Relaxed surfaces of SeLa2Ni2 (R-3m)

Miller indices refer to the conventional cell with roughly a = 4.1 Å, c = 24.3 Å. A slab's termination, or an adsorbate's site, needn't be the most stable one. Unless it was free, the lattice is the bulk crystal's, which may come from another functional.

A (11-20) slab with N added as an adsorbate (8 La, 1 N, 8 Ni and 4 Se atoms), relaxed in RPBE with the first 10 atoms held:
21
Lattice="7.2353 0 0 2.4118 7.9955 0 0 0 21.906" pbc="T T F"
Se 0 0 6.523
Ni 2.403 3.895 6.663
Ni 7.244 4.101 6.663
La 4.998 2.081 6.756
La 4.649 5.915 6.756
Se 3.618 0 8.544
La 1.24 2.042 8.529
La 8.407 5.953 8.529
Ni 6.022 3.867 8.681
Ni 3.625 4.129 8.681
Ni 2.211 3.938 10.555
Ni 7.108 4.048 10.754
Se 2.424 7.979 10.845
La 4.862 1.98 10.912
La 4.81 5.943 10.908
Ni 3.542 3.982 12.436
La 1.282 2.037 12.87
Ni 5.815 3.877 12.897
Se 6.08 7.928 12.911
La 8.261 5.763 13.005
N 7.485 3.812 13.685

A (11-20) slab (8 La, 8 Ni and 4 Se atoms), relaxed in RPBE with the first 10 atoms held:
20
Lattice="7.2353 0 0 2.4118 7.9955 0 0 0 21.906" pbc="T T F"
Se 0 0 6.523
Ni 2.403 3.895 6.663
Ni 7.244 4.101 6.663
La 4.998 2.081 6.756
La 4.649 5.915 6.756
Se 3.618 0 8.544
La 1.24 2.042 8.529
La 8.407 5.953 8.529
Ni 6.022 3.867 8.681
Ni 3.625 4.129 8.681
Ni 2.401 3.87 10.727
Ni 7.241 4.137 10.727
Se 0.002 0.005 10.871
La 4.86 2.044 10.878
La 4.784 5.958 10.876
La 1.385 2.092 12.658
Ni 6.024 3.899 12.749
Ni 3.627 4.101 12.746
La 8.261 5.917 12.656
Se 3.616 0.001 12.879
